Relaxed structures from a DFT study of CNC(CH3)NCO adsorbed on Ir(111)

They can include metastable forms and reference structures, such as a clean host or a free molecule. Learned potentials proposed many of the starting structures, and made any amorphous part.

A slab (C4H3Ir96N2O), relaxed in rev-vdW-DF2 with the first 64 atoms held:
106
Lattice="10.9144 0 0 -5.4572 9.4522 0 0 0 30" pbc="T T F"
Ir 1.364 0.788 6
Ir 4.093 0.788 6
Ir 6.822 0.788 6
Ir 9.55 0.788 6
Ir 0 3.151 6
Ir 2.729 3.151 6
Ir 5.457 3.151 6
Ir 8.186 3.151 6
Ir -1.364 5.514 6
Ir 1.364 5.514 6
Ir 4.093 5.514 6
Ir 6.822 5.514 6
Ir -2.729 7.877 6
Ir 0 7.877 6
Ir 2.729 7.877 6
Ir 5.457 7.877 6
Ir 0 0 8.228
Ir 2.729 0 8.228
Ir 5.457 0 8.228
Ir 8.186 0 8.228
Ir -1.364 2.363 8.228
Ir 1.364 2.363 8.228
Ir 4.093 2.363 8.228
Ir 6.822 2.363 8.228
Ir -2.729 4.726 8.228
Ir 0 4.726 8.228
Ir 2.729 4.726 8.228
Ir 5.457 4.726 8.228
Ir -4.093 7.089 8.228
Ir -1.364 7.089 8.228
Ir 1.364 7.089 8.228
Ir 4.093 7.089 8.228
Ir 0 1.575 10.456
Ir 2.729 1.575 10.456
Ir 5.457 1.575 10.456
Ir 8.186 1.575 10.456
Ir -1.364 3.938 10.456
Ir 1.364 3.938 10.456
Ir 4.093 3.938 10.456
Ir 6.822 3.938 10.456
Ir -2.729 6.301 10.456
Ir 0 6.301 10.456
Ir 2.729 6.301 10.456
Ir 5.457 6.301 10.456
Ir -4.093 8.665 10.456
Ir -1.364 8.665 10.456
Ir 1.364 8.665 10.456
Ir 4.093 8.665 10.456
Ir 1.364 0.788 12.684
Ir 4.093 0.788 12.684
Ir 6.822 0.788 12.684
Ir 9.55 0.788 12.684
Ir 0 3.151 12.684
Ir 2.729 3.151 12.684
Ir 5.457 3.151 12.684
Ir 8.186 3.151 12.684
Ir -1.364 5.514 12.684
Ir 1.364 5.514 12.684
Ir 4.093 5.514 12.684
Ir 6.822 5.514 12.684
Ir -2.729 7.877 12.684
Ir 0 7.877 12.684
Ir 2.729 7.877 12.684
Ir 5.457 7.877 12.684
Ir 0.008 0.002 14.888
Ir 2.735 0.004 14.899
Ir 8.186 0 14.897
Ir -1.344 2.37 14.904
Ir 1.375 2.359 14.915
Ir 4.085 2.352 14.902
Ir 6.825 2.362 14.898
Ir -2.715 4.731 14.896
Ir 0.009 4.717 14.913
Ir 2.708 4.706 14.929
Ir 5.451 4.718 14.899
Ir -4.084 7.093 14.895
Ir -1.358 7.081 14.904
Ir 1.368 7.069 14.903
Ir 4.09 7.084 14.892
Ir 0.002 9.45 14.893
Ir -0.018 1.512 17.066
Ir 5.489 1.565 17.08
Ir 8.198 1.572 17.081
Ir 4.142 3.945 17.066
Ir 6.837 3.93 17.078
Ir -2.766 6.326 17.074
Ir 2.78 6.325 17.077
Ir 5.468 6.301 17.079
Ir -4.092 8.66 17.074
Ir -1.347 8.668 17.08
Ir 1.376 8.659 17.081
Ir 4.098 8.655 17.077
Ir 2.767 1.552 17.212
Ir -1.413 3.925 17.151
Ir 1.418 3.905 17.23
Ir -0.001 6.367 17.163
C -0.079 4.819 18.424
N 1.728 3.27 19.14
C 2.487 2.085 19.174
N 0.009 4.644 19.742
C 0.932 3.782 20.131
O 2.845 1.494 20.168
C 1.074 3.371 21.553
H 0.891 2.291 21.656
H 2.098 3.546 21.91
H 0.357 3.933 22.161

A slab (C4H3Ir96N2O), relaxed in rev-vdW-DF2 with the first 64 atoms held:
106
Lattice="10.9144 0 0 -5.4572 9.4522 0 0 0 30" pbc="T T F"
Ir 1.364 0.788 6
Ir 4.093 0.788 6
Ir 6.822 0.788 6
Ir 9.55 0.788 6
Ir 0 3.151 6
Ir 2.729 3.151 6
Ir 5.457 3.151 6
Ir 8.186 3.151 6
Ir -1.364 5.514 6
Ir 1.364 5.514 6
Ir 4.093 5.514 6
Ir 6.822 5.514 6
Ir -2.729 7.877 6
Ir 0 7.877 6
Ir 2.729 7.877 6
Ir 5.457 7.877 6
Ir 0 0 8.228
Ir 2.729 0 8.228
Ir 5.457 0 8.228
Ir 8.186 0 8.228
Ir -1.364 2.363 8.228
Ir 1.364 2.363 8.228
Ir 4.093 2.363 8.228
Ir 6.822 2.363 8.228
Ir -2.729 4.726 8.228
Ir 0 4.726 8.228
Ir 2.729 4.726 8.228
Ir 5.457 4.726 8.228
Ir -4.093 7.089 8.228
Ir -1.364 7.089 8.228
Ir 1.364 7.089 8.228
Ir 4.093 7.089 8.228
Ir 0 1.575 10.456
Ir 2.729 1.575 10.456
Ir 5.457 1.575 10.456
Ir 8.186 1.575 10.456
Ir -1.364 3.938 10.456
Ir 1.364 3.938 10.456
Ir 4.093 3.938 10.456
Ir 6.822 3.938 10.456
Ir -2.729 6.301 10.456
Ir 0 6.301 10.456
Ir 2.729 6.301 10.456
Ir 5.457 6.301 10.456
Ir -4.093 8.665 10.456
Ir -1.364 8.665 10.456
Ir 1.364 8.665 10.456
Ir 4.093 8.665 10.456
Ir 1.364 0.788 12.684
Ir 4.093 0.788 12.684
Ir 6.822 0.788 12.684
Ir 9.55 0.788 12.684
Ir 0 3.151 12.684
Ir 2.729 3.151 12.684
Ir 5.457 3.151 12.684
Ir 8.186 3.151 12.684
Ir -1.364 5.514 12.684
Ir 1.364 5.514 12.684
Ir 4.093 5.514 12.684
Ir 6.822 5.514 12.684
Ir -2.729 7.877 12.684
Ir 0 7.877 12.684
Ir 2.729 7.877 12.684
Ir 5.457 7.877 12.684
Ir 5.462 0 14.901
Ir 1.37 2.36 14.892
Ir 4.113 2.357 14.904
Ir 6.818 2.353 14.906
Ir 9.541 2.364 14.901
Ir -0.007 4.728 14.891
Ir 2.74 4.722 14.895
Ir 5.48 4.719 14.927
Ir 8.172 4.718 14.938
Ir -1.364 7.089 14.886
Ir 1.36 7.089 14.9
Ir 4.089 7.09 14.882
Ir 6.825 7.076 14.904
Ir -5.452 9.444 14.898
Ir -2.719 9.447 14.901
Ir 2.725 9.45 14.896
Ir 8.232 1.544 17.07
Ir 0.015 1.569 17.075
Ir 2.736 1.567 17.081
Ir -1.308 3.909 17.084
Ir 1.365 3.936 17.075
Ir 4.031 3.934 17.066
Ir -0.004 6.296 17.073
Ir 2.744 6.294 17.075
Ir 1.376 8.641 17.076
Ir 4.103 8.647 17.073
Ir -4.088 8.705 17.079
Ir -1.362 8.651 17.074
Ir 5.471 1.551 17.2
Ir 6.821 3.907 17.248
Ir -2.685 6.317 17.189
Ir 5.437 6.324 17.181
C 6.866 5.679 18.492
N 6.441 3.296 19.145
C 5.82 2.031 19.166
N 6.754 5.461 19.795
O 5.518 1.398 20.153
C 6.478 4.222 20.157
C 6.199 3.861 21.573
H 5.175 3.47 21.672
H 6.869 3.06 21.913
H 6.321 4.751 22.198

A slab (C4H3Ir96N2O), relaxed in rev-vdW-DF2 with the first 64 atoms held:
106
Lattice="10.9144 0 0 -5.4572 9.4522 0 0 0 30" pbc="T T F"
Ir 1.364 0.788 6
Ir 4.093 0.788 6
Ir 6.822 0.788 6
Ir 9.55 0.788 6
Ir 0 3.151 6
Ir 2.729 3.151 6
Ir 5.457 3.151 6
Ir 8.186 3.151 6
Ir -1.364 5.514 6
Ir 1.364 5.514 6
Ir 4.093 5.514 6
Ir 6.822 5.514 6
Ir -2.729 7.877 6
Ir 0 7.877 6
Ir 2.729 7.877 6
Ir 5.457 7.877 6
Ir 0 0 8.228
Ir 2.729 0 8.228
Ir 5.457 0 8.228
Ir 8.186 0 8.228
Ir -1.364 2.363 8.228
Ir 1.364 2.363 8.228
Ir 4.093 2.363 8.228
Ir 6.822 2.363 8.228
Ir -2.729 4.726 8.228
Ir 0 4.726 8.228
Ir 2.729 4.726 8.228
Ir 5.457 4.726 8.228
Ir -4.093 7.089 8.228
Ir -1.364 7.089 8.228
Ir 1.364 7.089 8.228
Ir 4.093 7.089 8.228
Ir 0 1.575 10.456
Ir 2.729 1.575 10.456
Ir 5.457 1.575 10.456
Ir 8.186 1.575 10.456
Ir -1.364 3.938 10.456
Ir 1.364 3.938 10.456
Ir 4.093 3.938 10.456
Ir 6.822 3.938 10.456
Ir -2.729 6.301 10.456
Ir 0 6.301 10.456
Ir 2.729 6.301 10.456
Ir 5.457 6.301 10.456
Ir -4.093 8.665 10.456
Ir -1.364 8.665 10.456
Ir 1.364 8.665 10.456
Ir 4.093 8.665 10.456
Ir 1.364 0.788 12.684
Ir 4.093 0.788 12.684
Ir 6.822 0.788 12.684
Ir 9.55 0.788 12.684
Ir 0 3.151 12.684
Ir 2.729 3.151 12.684
Ir 5.457 3.151 12.684
Ir 8.186 3.151 12.684
Ir -1.364 5.514 12.684
Ir 1.364 5.514 12.684
Ir 4.093 5.514 12.684
Ir 6.822 5.514 12.684
Ir -2.729 7.877 12.684
Ir 0 7.877 12.684
Ir 2.729 7.877 12.684
Ir 5.457 7.877 12.684
Ir 0.01 0.017 14.926
Ir 2.728 0.002 14.907
Ir 5.463 0.003 14.898
Ir 8.197 0.014 14.907
Ir 1.353 2.341 14.936
Ir 4.096 2.357 14.889
Ir 6.824 2.361 14.901
Ir 9.538 2.36 14.902
Ir 0.001 4.709 14.9
Ir 2.728 4.71 14.893
Ir 5.458 4.718 14.902
Ir 8.185 4.719 14.896
Ir -4.088 7.087 14.885
Ir -1.365 7.089 14.897
Ir 1.369 7.092 14.892
Ir 4.1 7.096 14.894
Ir 5.461 1.567 17.074
Ir 4.092 3.921 17.076
Ir 6.816 3.946 17.076
Ir -1.361 3.972 17.066
Ir 1.372 3.975 17.078
Ir -2.726 6.302 17.073
Ir 0.018 6.293 17.078
Ir 2.745 6.281 17.077
Ir 5.471 6.301 17.076
Ir -1.306 8.628 17.086
Ir 4.07 8.601 17.065
Ir 1.375 8.65 17.077
Ir 2.786 1.568 17.183
Ir 8.179 1.582 17.2
Ir -4.061 8.622 17.172
Ir -0.018 1.57 17.26
C 1.526 0.751 18.492
N -0.744 1.544 19.152
C 8.764 1.625 19.169
N 1.296 0.752 19.799
C 0.08 1.122 20.163
O 8.062 1.665 20.154
C -0.369 1.054 21.58
H 9.711 0.343 21.682
H -0.75 2.028 21.916
H 0.471 0.736 22.205

A slab (C4H3Ir96N2O), relaxed in rev-vdW-DF2 with the first 64 atoms held:
106
Lattice="10.9144 0 0 -5.4572 9.4522 0 0 0 30" pbc="T T F"
Ir 1.364 0.788 6
Ir 4.093 0.788 6
Ir 6.822 0.788 6
Ir 9.55 0.788 6
Ir 0 3.151 6
Ir 2.729 3.151 6
Ir 5.457 3.151 6
Ir 8.186 3.151 6
Ir -1.364 5.514 6
Ir 1.364 5.514 6
Ir 4.093 5.514 6
Ir 6.822 5.514 6
Ir -2.729 7.877 6
Ir 0 7.877 6
Ir 2.729 7.877 6
Ir 5.457 7.877 6
Ir 0 0 8.228
Ir 2.729 0 8.228
Ir 5.457 0 8.228
Ir 8.186 0 8.228
Ir -1.364 2.363 8.228
Ir 1.364 2.363 8.228
Ir 4.093 2.363 8.228
Ir 6.822 2.363 8.228
Ir -2.729 4.726 8.228
Ir 0 4.726 8.228
Ir 2.729 4.726 8.228
Ir 5.457 4.726 8.228
Ir -4.093 7.089 8.228
Ir -1.364 7.089 8.228
Ir 1.364 7.089 8.228
Ir 4.093 7.089 8.228
Ir 0 1.575 10.456
Ir 2.729 1.575 10.456
Ir 5.457 1.575 10.456
Ir 8.186 1.575 10.456
Ir -1.364 3.938 10.456
Ir 1.364 3.938 10.456
Ir 4.093 3.938 10.456
Ir 6.822 3.938 10.456
Ir -2.729 6.301 10.456
Ir 0 6.301 10.456
Ir 2.729 6.301 10.456
Ir 5.457 6.301 10.456
Ir -4.093 8.665 10.456
Ir -1.364 8.665 10.456
Ir 1.364 8.665 10.456
Ir 4.093 8.665 10.456
Ir 1.364 0.788 12.684
Ir 4.093 0.788 12.684
Ir 6.822 0.788 12.684
Ir 9.55 0.788 12.684
Ir 0 3.151 12.684
Ir 2.729 3.151 12.684
Ir 5.457 3.151 12.684
Ir 8.186 3.151 12.684
Ir -1.364 5.514 12.684
Ir 1.364 5.514 12.684
Ir 4.093 5.514 12.684
Ir 6.822 5.514 12.684
Ir -2.729 7.877 12.684
Ir 0 7.877 12.684
Ir 2.729 7.877 12.684
Ir 5.457 7.877 12.684
Ir 2.748 0.009 14.902
Ir 5.461 0.008 14.9
Ir -1.362 2.36 14.9
Ir 1.381 2.369 14.89
Ir 4.095 2.371 14.901
Ir 6.815 2.369 14.89
Ir 0.009 4.724 14.893
Ir 2.738 4.713 14.915
Ir 5.439 4.701 14.93
Ir 8.18 4.722 14.895
Ir -1.357 7.091 14.89
Ir 1.383 7.079 14.931
Ir 4.089 7.07 14.914
Ir 6.818 7.083 14.895
Ir -5.449 9.449 14.891
Ir 2.734 9.449 14.891
Ir 5.518 1.546 17.145
Ir 0.017 1.561 17.078
Ir 8.199 1.569 17.082
Ir -1.359 3.933 17.079
Ir 1.305 3.933 17.067
Ir 6.875 3.946 17.082
Ir -2.711 6.296 17.076
Ir -0.004 6.292 17.076
Ir 2.745 6.316 17.129
Ir 5.51 6.313 17.065
Ir -1.348 8.616 17.07
Ir -4.081 8.662 17.078
Ir 1.378 8.677 17.078
Ir 4.116 8.681 17.071
Ir 2.703 1.542 17.154
Ir 4.095 3.99 17.346
C 4.109 2.213 18.468
O 3.023 5.918 19.13
C 3.635 4.778 19.201
N 4.218 2.038 19.753
N 3.882 4.294 20.401
C 4.219 3.025 20.653
H 4.983 1.672 22.125
C 4.557 2.679 22.065
H 5.256 3.421 22.474
H 3.646 2.724 22.683
